Relaxed structures from a DFT study of these cases:
- a regular C-C bond with added 2 H near the interface of SiO2 on the polar faces of 4H-SiC (model 4)
- a regular C-C bond near the interface of SiO2 on the polar faces of 4H-SiC (model 4)

They can include metastable forms and reference structures, such as a clean host or a free molecule. Learned potentials proposed many of the starting structures, and made any amorphous part.

A periodic cell (C92H10O62Si118, charge +4), relaxed in HSE06:
282
Lattice="11.0972 0 0 -0.4268 11.089 0 -0.2095 -0.4619 25.8273" pbc="T T T"
C 10.215 9.213 0.566
C 1.643 0.394 0.724
C 9.738 1.125 0.728
C 6.713 1.919 0.696
C 0.76 3.331 0.723
C 8.885 4.127 0.65
C 7.173 9.964 0.667
C 3.77 2.575 0.843
C 5.924 4.715 0.813
C 2.945 5.536 0.793
C -0.041 6.284 0.776
C 8.048 7.032 0.802
C 5.069 7.737 0.836
C 2.183 8.566 0.766
C 4.179 10.667 0.754
Si 6.317 0.152 1.252
Si 0.35 1.609 1.348
Si 8.453 2.376 1.296
Si 10.593 4.573 1.343
Si 1.682 6.794 1.31
Si 9.77 7.521 1.316
Si 0.805 9.747 1.315
Si 8.917 10.459 1.25
Si 3.348 0.842 1.38
Si 2.478 3.818 1.359
Si 7.627 5.306 1.379
Si 4.647 6.005 1.364
Si 6.771 8.242 1.38
Si 5.446 3.058 1.521
Si 3.841 8.972 1.519
C 6.353 0.128 3.199
C 0.365 1.599 3.244
C 8.473 2.352 3.217
C 10.604 4.559 3.244
C 1.665 6.792 3.23
C 9.766 7.525 3.229
C 0.796 9.725 3.224
C 8.912 10.461 3.185
C 3.356 0.846 3.276
C 2.491 3.813 3.265
C 7.627 5.294 3.274
C 4.659 6.017 3.273
C 6.778 8.258 3.272
C 5.48 3.06 3.361
C 3.811 8.985 3.359
Si 9.751 1.103 3.828
Si -0.051 6.292 3.839
Si 10.184 9.24 3.841
Si 7.205 9.986 3.837
Si 1.643 0.361 3.856
Si 6.784 1.833 3.872
Si 3.761 2.573 3.9
Si 0.784 3.325 3.858
Si 8.906 4.062 3.865
Si 5.929 4.798 3.903
Si 2.934 5.543 3.854
Si 8.064 7.025 3.865
Si 5.089 7.742 3.905
Si 2.077 8.499 3.877
Si 4.232 10.726 3.882
C 9.754 1.102 5.747
C -0.056 6.283 5.749
C 10.184 9.241 5.75
C 1.647 0.362 5.76
C 6.784 1.836 5.778
C 3.778 2.576 5.79
C 0.787 3.321 5.76
C 8.908 4.055 5.77
C 5.93 4.799 5.792
C 2.933 5.543 5.757
C 8.058 7.019 5.77
C 5.078 7.752 5.794
C 2.074 8.501 5.773
C 7.203 9.983 5.754
C 4.226 10.721 5.78
Si 8.058 0.607 6.384
Si 5.075 1.348 6.386
Si 2.065 2.092 6.369
Si 10.183 2.822 6.376
Si 7.208 3.562 6.389
Si 4.214 4.309 6.368
Si 1.222 5.047 6.356
Si 9.337 5.783 6.369
Si 6.352 6.523 6.394
Si 3.361 7.266 6.375
Si 0.365 8.008 6.369
Si 8.479 8.748 6.369
Si 5.503 9.485 6.388
Si 2.511 10.227 6.372
Si 10.608 10.964 6.364
C -0.058 -0.121 8.281
C 8.056 0.606 8.305
C 5.077 1.341 8.301
C 2.071 2.099 8.276
C 10.185 2.819 8.308
C 7.209 3.561 8.313
C 4.22 4.304 8.269
C 1.226 5.045 8.265
C 9.332 5.779 8.283
C 6.339 6.521 8.303
C 3.362 7.263 8.283
C 0.365 8.007 8.284
C 8.475 8.744 8.284
C 5.501 9.484 8.313
C 2.512 10.227 8.285
Si 3.789 2.579 8.833
Si 2.937 5.53 8.848
Si 1.655 0.375 8.857
Si 9.755 1.09 8.909
Si 6.781 1.836 8.903
Si 0.795 3.332 8.876
Si 8.919 4.061 8.903
Si 5.919 4.792 8.878
Si -0.055 6.272 8.861
Si 8.046 7.013 8.874
Si 5.062 7.76 8.9
Si 2.082 8.496 8.87
Si 10.18 9.246 8.874
Si 7.211 9.975 8.915
Si 4.215 10.706 8.904
C 3.793 2.572 10.734
C 1.66 0.387 10.765
C 9.748 1.085 10.845
C 6.778 1.836 10.843
C 0.798 3.336 10.825
C 8.924 4.061 10.849
C 5.91 4.783 10.814
C 2.944 5.515 10.752
C -0.047 6.27 10.761
C 8.038 7.008 10.774
C 5.059 7.763 10.826
C 2.084 8.488 10.77
C 10.185 9.251 10.777
C 7.212 9.977 10.842
C 4.214 10.702 10.856
Si 3.365 0.874 11.347
Si 2.535 3.794 11.324
Si 1.667 6.75 11.34
Si 9.764 7.51 11.317
Si 0.81 9.739 11.334
Si 0.362 1.594 11.375
Si 8.486 2.334 11.447
Si 5.472 3.051 11.354
Si 10.631 4.59 11.443
Si 7.617 5.288 11.392
Si 4.626 6.033 11.378
Si 6.78 8.253 11.417
Si 6.358 0.106 11.462
Si 3.756 8.97 11.464
Si 8.915 10.437 11.497
C 9.758 7.496 13.15
C 1.712 6.677 13.2
C 0.861 9.796 13.185
C 0.343 1.599 13.264
C 2.697 3.613 13.338
C 7.565 5.254 13.334
C 4.608 6.029 13.289
C 6.789 8.243 13.329
C 6.358 0.107 13.376
C 3.417 1.095 13.391
C 8.453 2.344 13.395
C 5.239 2.977 13.403
C 3.779 2.551 13.502
C 10.674 4.601 13.522
C 3.735 8.98 13.459
C 8.928 10.406 13.571
Si 1.656 0.404 13.825
Si 0.874 3.259 13.824
Si 5.796 4.762 13.823
Si 8.107 7.022 13.805
Si 8.889 4.082 13.892
Si 2.945 5.466 13.877
Si 0.019 6.494 13.943
Si 5.096 7.727 13.901
Si 1.913 8.424 13.923
Si 10.362 9.101 13.935
Si 9.769 1.097 13.97
Si 6.727 1.818 13.985
Si 4.212 10.752 13.967
Si 7.141 9.933 14.083
C 0.397 8.02 15.146
O 8.435 6.938 15.432
O 1.476 0.384 15.484
O 2.788 5.339 15.52
O 5.391 7.464 15.518
O 10.049 1.331 15.614
O 6.942 1.99 15.612
O 0.967 2.963 15.621
O 5.603 4.85 15.596
O 4.22 10.692 15.602
O 8.587 4.321 15.708
O 6.722 9.883 15.705
H 1.686 3.395 16.109
Si 0.452 1.385 16.209
H 5.588 4.016 16.184
H 0.406 8.086 16.228
H 8.858 3.571 16.267
Si 8.446 5.855 16.589
Si 5.563 6.305 16.585
Si 5.4 10.236 16.629
Si 2.842 5.532 17.142
Si 6.686 1.872 17.213
O 6.998 6.037 17.319
O 5.5 3.009 17.391
O 9.758 5.695 17.449
O 1.371 6.076 17.494
O 4.241 6.316 17.482
O 6.143 0.426 17.558
O 4.855 9.194 17.745
O 0.582 1.435 17.763
O 3.17 4.111 17.847
O 7.982 2.096 18.149
Si -0.045 6.212 18.313
Si 4.45 3.429 18.624
O -0.403 7.757 18.576
O 10.514 10.376 19.127
Si 0.238 0.857 19.265
O 3.805 2.17 19.304
Si 4.575 9.564 19.338
O 3.933 -0.328 19.51
O 5.397 4.286 19.607
O 0.036 5.198 19.566
Si -0.026 8.942 19.639
O 10.087 1.772 19.744
O 1.576 8.958 19.711
Si 8.469 1.976 19.759
O 5.982 9.916 19.97
O 1.606 0.966 20.1
O 4.013 8.28 20.137
Si 3.23 0.951 20.186
O 2.208 6.431 20.178
O 7.91 3.396 20.32
O 7.887 0.756 20.636
Si 2.51 7.975 20.605
Si 6.442 3.909 20.84
Si 1.074 5.425 20.791
O 8.298 9.333 20.947
O 10.577 8.486 21.095
Si 7.054 10.331 21.078
O 1.813 4.135 21.414
O 5.809 2.614 21.54
O 3.66 1.158 21.724
O 8.555 6.784 21.71
O 6.544 5.179 21.806
Si 9.151 8.282 21.823
O 0.38 6.172 22.03
O 2.134 8.182 22.168
Si 4.601 2.205 22.519
O 6.522 10.072 22.58
Si 7.474 6.129 22.738
O 3.84 3.57 22.911
Si 2.461 4.367 22.915
Si 1.375 7.019 23.034
O 2.593 5.949 23.294
O 6.614 7.393 23.353
O 9.189 8.569 23.419
Si 6.223 8.954 23.735
O 5.228 1.578 23.868
O 8.203 5.182 23.866
O 4.621 9.049 23.951
O 0.935 1.417 24.123
O 7.669 2.56 24.057
O 10.137 3.321 24.098
O 1.529 3.874 24.1
O -0.007 10.046 24.082
O 2.964 -0.325 24.157
O 0.325 7.462 24.171
Si 10.379 8.68 24.53
Si 8.654 3.755 24.579
Si 1.462 0.008 24.694
Si 0.467 2.848 24.702
Si 6.288 2.291 24.873
Si 3.454 9.637 24.89
O 7.019 9.46 25.052
O 5.754 3.841 25.241
O 2.442 8.344 25.221
H 9.539 0.677 25.456
H 2.769 5.083 25.53
H -0.254 5.809 25.509
H 7.802 6.562 25.538
H 3.63 2.122 25.577
H 4.796 7.285 25.571

A periodic cell (C92H10O62Si118, charge +3, net moment 1 μB), relaxed in HSE06:
282
Lattice="11.0972 0 0 -0.4268 11.089 0 -0.2095 -0.4619 25.8273" pbc="T T T"
C 10.214 9.212 0.565
C 1.643 0.392 0.724
C 9.737 1.124 0.728
C 6.711 1.917 0.696
C 0.759 3.329 0.723
C 8.883 4.125 0.651
C 7.173 9.962 0.67
C 3.769 2.573 0.842
C 5.922 4.713 0.813
C 2.945 5.534 0.793
C -0.041 6.282 0.775
C 8.047 7.03 0.801
C 5.069 7.736 0.836
C 2.183 8.564 0.766
C 4.178 10.665 0.754
Si 6.316 0.15 1.256
Si 8.451 2.374 1.3
Si 10.593 4.571 1.347
Si 1.681 6.791 1.314
Si 9.77 7.519 1.318
Si 0.805 9.745 1.318
Si 8.916 10.458 1.255
Si 3.347 0.841 1.384
Si 0.349 1.607 1.352
Si 2.478 3.817 1.363
Si 7.626 5.305 1.382
Si 4.646 6.004 1.367
Si 6.77 8.239 1.384
Si 5.445 3.057 1.524
Si 3.841 8.97 1.522
C 6.352 0.127 3.199
C 0.364 1.598 3.243
C 8.472 2.35 3.217
C 10.603 4.558 3.244
C 1.664 6.79 3.23
C 9.766 7.523 3.227
C 0.796 9.724 3.224
C 8.911 10.46 3.184
C 3.356 0.845 3.275
C 2.491 3.812 3.265
C 7.626 5.293 3.273
C 4.658 6.015 3.273
C 6.778 8.256 3.272
C 5.479 3.059 3.36
C 3.81 8.984 3.358
Si 9.75 1.103 3.832
Si -0.051 6.291 3.843
Si 10.184 9.239 3.844
Si 7.204 9.985 3.841
Si 1.643 0.361 3.862
Si 6.783 1.831 3.878
Si 3.76 2.572 3.906
Si 0.783 3.324 3.864
Si 8.905 4.061 3.869
Si 5.927 4.797 3.908
Si 2.934 5.541 3.86
Si 8.063 7.024 3.869
Si 5.088 7.74 3.909
Si 2.077 8.498 3.881
Si 4.232 10.725 3.889
C 9.753 1.101 5.744
C -0.056 6.282 5.747
C 10.184 9.241 5.747
C 1.647 0.362 5.759
C 6.783 1.835 5.777
C 3.777 2.575 5.789
C 0.787 3.319 5.759
C 8.907 4.054 5.768
C 5.928 4.798 5.792
C 2.932 5.541 5.757
C 8.057 7.018 5.767
C 5.077 7.752 5.792
C 2.074 8.5 5.771
C 7.203 9.982 5.751
C 4.226 10.721 5.779
Si 8.058 0.606 6.389
Si 5.073 1.348 6.397
Si 2.067 2.092 6.379
Si 10.183 2.821 6.381
Si 7.207 3.561 6.396
Si 4.213 4.306 6.378
Si 1.222 5.046 6.362
Si 9.336 5.782 6.372
Si 6.351 6.522 6.399
Si 3.36 7.264 6.38
Si 0.365 8.007 6.373
Si 8.478 8.747 6.372
Si 5.503 9.484 6.393
Si 2.51 10.226 6.379
Si 10.608 10.964 6.368
C -0.059 -0.12 8.275
C 8.056 0.606 8.302
C 5.075 1.342 8.303
C 2.073 2.099 8.278
C 10.184 2.818 8.303
C 7.208 3.56 8.31
C 4.218 4.3 8.271
C 1.225 5.044 8.263
C 9.331 5.779 8.28
C 6.339 6.52 8.298
C 3.361 7.262 8.28
C 0.365 8.007 8.281
C 8.474 8.744 8.282
C 5.501 9.483 8.309
C 2.512 10.226 8.283
Si 1.656 0.376 8.867
Si 9.755 1.09 8.912
Si 6.778 1.835 8.914
Si 3.788 2.577 8.867
Si 0.795 3.33 8.885
Si 8.917 4.059 8.905
Si 5.917 4.79 8.888
Si 2.938 5.528 8.857
Si -0.054 6.271 8.863
Si 8.044 7.013 8.875
Si 5.062 7.759 8.903
Si 2.083 8.496 8.873
Si 10.179 9.248 8.875
Si 7.209 9.976 8.918
Si 4.215 10.706 8.916
C 2.943 5.514 10.745
C 1.661 0.387 10.755
C 9.75 1.085 10.844
C 6.778 1.835 10.834
C 3.793 2.57 10.757
C 0.795 3.335 10.813
C 8.921 4.062 10.844
C 5.91 4.783 10.803
C -0.048 6.27 10.758
C 8.037 7.01 10.769
C 5.058 7.761 10.823
C 2.083 8.489 10.767
C 10.184 9.252 10.773
C 7.211 9.979 10.842
C 4.214 10.7 10.844
Si 1.671 6.748 11.337
Si 9.764 7.512 11.313
Si 0.811 9.746 11.332
Si 3.365 0.87 11.4
Si 0.37 1.595 11.376
Si 8.482 2.332 11.443
Si 5.473 3.05 11.402
Si 2.533 3.792 11.367
Si 10.632 4.585 11.437
Si 7.612 5.289 11.385
Si 4.624 6.027 11.376
Si 6.777 8.255 11.415
Si 6.351 0.111 11.463
Si 3.758 8.974 11.461
Si 8.915 10.439 11.497
C 9.756 7.502 13.144
C 1.71 6.682 13.195
C 0.855 9.796 13.182
C 0.355 1.603 13.266
C 2.672 3.643 13.318
C 7.569 5.264 13.326
C 4.607 6.022 13.287
C 6.786 8.246 13.327
C 6.349 0.116 13.381
C 3.406 1.056 13.359
C 8.457 2.347 13.389
C 5.277 2.99 13.379
C 10.669 4.605 13.514
C 3.734 8.975 13.454
C 3.777 2.56 13.607
C 8.927 10.413 13.569
Si 1.679 0.401 13.83
Si 0.886 3.276 13.816
Si 5.804 4.748 13.81
Si 8.106 7.026 13.796
Si 8.889 4.087 13.872
Si 2.933 5.456 13.872
Si 0.018 6.495 13.932
Si 5.09 7.721 13.895
Si 1.911 8.425 13.912
Si 10.361 9.106 13.929
Si 9.777 1.107 13.962
Si 6.721 1.841 13.982
Si 4.186 10.758 13.965
Si 7.133 9.943 14.076
C 0.393 8.02 15.141
O 8.436 6.943 15.426
O 1.464 0.379 15.492
O 2.803 5.367 15.527
O 5.388 7.467 15.518
O 10.046 1.353 15.611
O 6.961 1.982 15.621
O 0.975 2.973 15.629
O 5.609 4.858 15.596
O 4.218 10.675 15.606
O 8.589 4.326 15.701
O 6.73 9.881 15.705
H 1.755 3.348 16.07
Si 0.452 1.399 16.198
H 8.861 3.571 16.249
H 5.592 4.021 16.163
H 0.405 8.084 16.222
Si 8.449 5.855 16.576
Si 5.568 6.305 16.579
Si 5.404 10.229 16.62
Si 2.855 5.538 17.139
Si 6.69 1.86 17.211
O 7.007 6.041 17.316
O 5.51 2.998 17.407
O 9.762 5.699 17.443
O 1.385 6.087 17.509
O 4.256 6.315 17.495
O 6.146 0.415 17.561
O 4.864 9.191 17.749
O 0.57 1.439 17.76
O 3.177 4.117 17.852
O 7.981 2.081 18.163
Si -0.041 6.215 18.303
Si 4.456 3.43 18.62
O -0.405 7.758 18.579
O 10.511 10.378 19.131
Si 0.237 0.86 19.256
O 3.804 2.181 19.317
Si 4.575 9.57 19.331
O 3.928 -0.325 19.504
O 5.397 4.287 19.614
O 0.036 5.207 19.564
Si -0.028 8.944 19.637
O 1.573 8.959 19.715
O 10.088 1.77 19.754
Si 8.469 1.971 19.763
O 5.974 9.929 19.981
O 1.604 0.967 20.096
O 4.014 8.291 20.142
Si 3.227 0.954 20.182
O 2.217 6.434 20.189
O 7.91 3.391 20.331
Si 2.513 7.981 20.607
O 7.895 0.756 20.654
Si 6.441 3.907 20.841
Si 1.074 5.43 20.788
O 8.288 9.322 20.947
O 10.575 8.491 21.096
Si 7.052 10.332 21.083
O 1.806 4.137 21.413
O 5.806 2.616 21.548
O 3.657 1.153 21.723
O 8.559 6.78 21.716
O 6.545 5.176 21.81
Si 9.15 8.28 21.823
O 0.38 6.176 22.029
O 2.135 8.186 22.171
Si 4.594 2.202 22.52
O 6.525 10.07 22.587
Si 7.476 6.125 22.741
O 3.827 3.563 22.917
Si 2.452 4.368 22.914
Si 1.376 7.022 23.033
O 2.592 5.95 23.293
O 6.615 7.39 23.355
O 9.188 8.571 23.419
Si 6.224 8.951 23.739
O 5.222 1.576 23.87
O 8.206 5.177 23.867
O 4.621 9.044 23.952
O 0.948 1.42 24.122
O 7.663 2.557 24.058
O 10.132 3.306 24.099
O 1.513 3.884 24.098
O -0.01 10.051 24.083
O 2.964 -0.331 24.157
O 0.324 7.466 24.169
Si 10.377 8.683 24.531
Si 8.652 3.749 24.583
Si 1.463 0.007 24.696
Si 0.466 2.846 24.705
Si 6.283 2.288 24.875
Si 3.454 9.634 24.892
O 7.019 9.456 25.055
O 5.752 3.84 25.24
O 2.442 8.34 25.22
H 9.538 0.675 25.456
H 2.769 5.08 25.53
H -0.254 5.807 25.508
H 7.8 6.561 25.538
H 3.628 2.121 25.577
H 4.796 7.283 25.571

A periodic cell (C92H10O62Si118, charge +2), relaxed in HSE06:
282
Lattice="11.0972 0 0 -0.4268 11.089 0 -0.2095 -0.4619 25.8273" pbc="T T T"
C 10.214 9.211 0.569
C 1.641 0.393 0.732
C 9.735 1.124 0.734
C 6.708 1.92 0.704
C 0.758 3.33 0.73
C 8.882 4.125 0.662
C 7.171 9.963 0.678
C 3.766 2.575 0.85
C 5.919 4.715 0.821
C 2.941 5.535 0.799
C -0.044 6.282 0.781
C 8.043 7.032 0.809
C 5.065 7.738 0.844
C 2.181 8.566 0.776
C 4.176 10.667 0.763
Si 6.314 0.152 1.264
Si 8.447 2.375 1.308
Si 1.678 6.793 1.321
Si 9.767 7.521 1.324
Si 0.802 9.746 1.326
Si 8.915 10.457 1.26
Si 3.345 0.842 1.392
Si 0.347 1.608 1.358
Si 2.475 3.818 1.37
Si 10.591 4.571 1.354
Si 7.622 5.306 1.389
Si 4.642 6.006 1.375
Si 6.766 8.241 1.391
Si 5.441 3.058 1.531
Si 3.838 8.972 1.532
C 6.346 0.13 3.205
C 0.36 1.6 3.249
C 8.466 2.352 3.223
C 1.659 6.793 3.237
C 9.761 7.525 3.232
C 0.791 9.726 3.231
C 8.906 10.461 3.188
C 3.351 0.848 3.283
C 2.486 3.814 3.272
C 10.599 4.559 3.25
C 7.62 5.295 3.279
C 4.652 6.019 3.28
C 6.771 8.258 3.278
C 5.473 3.062 3.366
C 3.805 8.988 3.367
Si 9.745 1.104 3.838
Si 7.197 9.987 3.848
Si 1.638 0.364 3.871
Si 6.776 1.834 3.887
Si 3.755 2.575 3.916
Si 0.779 3.325 3.873
Si 8.9 4.064 3.876
Si 5.921 4.8 3.917
Si 2.928 5.544 3.87
Si -0.056 6.293 3.851
Si 8.057 7.027 3.875
Si 5.081 7.744 3.919
Si 2.071 8.501 3.891
Si 10.179 9.24 3.851
Si 4.226 10.729 3.899
C 9.745 1.104 5.743
C 10.177 9.244 5.749
C 1.641 0.367 5.766
C 6.774 1.839 5.782
C 3.771 2.58 5.797
C 0.781 3.321 5.766
C 8.9 4.058 5.769
C 5.92 4.802 5.797
C 2.925 5.543 5.765
C -0.063 6.285 5.751
C 8.05 7.022 5.77
C 5.067 7.756 5.8
C 2.067 8.503 5.779
C 7.192 9.986 5.753
C 4.218 10.726 5.788
Si 8.049 0.609 6.393
Si 5.065 1.353 6.411
Si 2.063 2.096 6.394
Si 10.174 2.824 6.386
Si 7.2 3.565 6.403
Si 4.205 4.31 6.391
Si 1.214 5.049 6.373
Si 9.329 5.786 6.38
Si 6.343 6.527 6.406
Si 3.351 7.265 6.394
Si 0.357 8.01 6.382
Si 8.469 8.753 6.376
Si 5.492 9.489 6.404
Si 2.502 10.229 6.39
Si 10.599 10.968 6.372
C 11.027 -0.114 8.27
C 8.044 0.609 8.296
C 5.067 1.349 8.317
C 2.07 2.106 8.293
C 10.172 2.821 8.298
C 7.2 3.567 8.309
C 4.211 4.305 8.283
C 1.214 5.045 8.269
C 9.322 5.786 8.281
C 6.329 6.53 8.298
C 3.348 7.26 8.294
C 0.354 8.011 8.285
C 8.462 8.755 8.277
C 5.485 9.489 8.319
C 2.501 10.229 8.291
Si 1.64 0.379 8.871
Si 9.741 1.094 8.914
Si 6.778 1.842 8.922
Si 3.788 2.587 8.894
Si 0.777 3.332 8.895
Si 8.909 4.064 8.915
Si 5.914 4.801 8.895
Si 2.923 5.524 8.879
Si -0.064 6.274 8.876
Si 8.036 7.025 8.875
Si 5.049 7.763 8.916
Si 2.071 8.498 8.888
Si 10.167 9.256 8.876
Si 7.195 9.983 8.925
Si 4.2 10.715 8.933
C 1.636 0.39 10.75
C 9.73 1.085 10.828
C 6.786 1.843 10.826
C 3.803 2.584 10.8
C 0.766 3.332 10.803
C 8.914 4.072 10.834
C 5.915 4.801 10.792
C 2.924 5.499 10.773
C -0.058 6.273 10.762
C 8.03 7.032 10.754
C 5.039 7.763 10.831
C 2.069 8.49 10.78
C 10.168 9.262 10.764
C 7.187 9.988 10.839
C 4.189 10.714 10.87
Si 9.755 7.522 11.31
Si 0.79 9.749 11.333
Si 3.322 0.886 11.394
Si 0.337 1.597 11.382
Si 5.517 3.075 11.418
Si 2.488 3.764 11.381
Si 7.622 5.315 11.386
Si 4.616 6.02 11.388
Si 1.657 6.745 11.359
Si 6.762 8.261 11.419
Si 6.337 0.132 11.472
Si 8.492 2.348 11.464
Si 10.613 4.589 11.47
Si 3.742 8.98 11.479
Si 8.893 10.445 11.498
C 9.762 7.524 13.131
C 0.313 1.591 13.25
C 1.707 6.672 13.216
C 0.823 9.773 13.181
C 3.28 1.037 13.334
C 5.686 3.119 13.332
C 2.524 3.597 13.306
C 7.63 5.349 13.288
C 4.595 5.997 13.289
C 6.762 8.255 13.321
C 6.317 0.158 13.385
C 8.539 2.366 13.393
C 10.629 4.634 13.493
C 3.714 8.988 13.472
C 8.891 10.405 13.539
H 4.735 2.852 13.791
Si 5.937 4.856 13.812
Si 8.124 7.068 13.815
Si 1.538 0.355 13.866
C 3.137 2.387 13.875
Si 2.914 5.428 13.907
Si -0.003 6.493 13.933
Si 5.072 7.716 13.907
Si 1.888 8.416 13.934
Si 10.327 9.1 13.938
Si 9.768 1.084 13.985
Si 6.875 1.854 13.996
Si 0.711 3.265 13.97
Si 8.871 4.136 14.011
Si 4.16 10.768 13.998
Si 7.099 9.949 14.066
H 3.325 2.456 14.952
C 0.366 8.021 15.148
O 8.433 7.021 15.435
O 1.44 0.427 15.504
O 2.86 5.349 15.533
O 5.374 7.47 15.519
O 10.013 1.178 15.621
O 7.007 1.932 15.631
O 0.803 3.001 15.598
O 8.567 4.39 15.632
O 5.649 4.88 15.568
O 4.19 10.72 15.631
O 6.694 9.893 15.689
H 5.727 4.052 16.134
Si 0.409 1.513 16.183
H 0.37 8.074 16.23
Si 8.48 5.788 16.484
Si 5.604 6.312 16.588
Si 5.397 10.263 16.631
Si 2.881 5.483 17.147
Si 6.773 1.869 17.226
O 7.044 6.045 17.287
O 5.603 3.024 17.409
O 9.79 5.751 17.393
O 1.431 6.078 17.514
O 4.282 6.292 17.49
O 6.157 0.439 17.567
O 0.535 1.454 17.754
O 4.87 9.207 17.75
O 3.244 4.104 17.906
O 8.016 2.022 18.237
Si -0.025 6.211 18.259
Si 4.54 3.431 18.622
O -0.346 7.764 18.573
Si 0.266 0.875 19.239
O -0.546 10.383 19.154
O 3.926 2.164 19.33
Si 4.593 9.572 19.335
O 3.939 -0.336 19.508
O 0.05 5.226 19.549
O 5.47 4.285 19.633
Si 0.004 8.943 19.636
O 1.605 8.963 19.746
O 10.132 1.756 19.825
Si 8.517 1.955 19.811
O 5.989 9.952 19.985
O 1.65 1.002 20.061
Si 3.265 0.964 20.165
O 2.252 6.429 20.215
O 4.047 8.293 20.162
O 7.964 3.375 20.394
Si 2.543 7.977 20.62
O 7.937 0.749 20.722
Si 1.082 5.435 20.77
Si 6.488 3.894 20.864
O 8.282 9.293 20.953
O -0.51 8.487 21.095
Si 7.068 10.326 21.095
O 1.8 4.136 21.414
O 5.835 2.614 21.579
O 3.674 1.149 21.721
O 8.58 6.765 21.737
O 6.565 5.162 21.845
Si 9.168 8.268 21.819
O 0.39 6.175 22.023
O 2.159 8.181 22.189
Si 4.603 2.2 22.518
O 6.529 10.056 22.596
Si 7.492 6.12 22.758
O 3.827 3.558 22.914
Si 2.451 4.361 22.907
Si 1.383 7.014 23.028
O 2.593 5.939 23.306
O 6.626 7.382 23.376
O 9.199 8.569 23.419
Si 6.231 8.943 23.746
O 5.215 1.577 23.883
O 8.22 5.181 23.897
O 4.628 9.037 23.97
O 0.943 1.413 24.133
O 7.663 2.559 24.073
O 10.132 3.301 24.112
O 1.521 3.872 24.1
O 0 10.043 24.091
O 2.969 -0.33 24.167
O 0.333 7.458 24.172
Si 10.385 8.674 24.53
Si 8.654 3.748 24.596
Si 1.467 0.003 24.703
Si 0.469 2.843 24.71
Si 6.278 2.291 24.881
Si 3.457 9.632 24.9
O 7.023 9.456 25.064
O 5.747 3.842 25.248
O 2.442 8.342 25.232
H 9.535 0.677 25.462
H 2.763 5.081 25.536
H -0.256 5.807 25.514
H 7.796 6.562 25.546
H 3.626 2.122 25.584
H 4.791 7.285 25.58
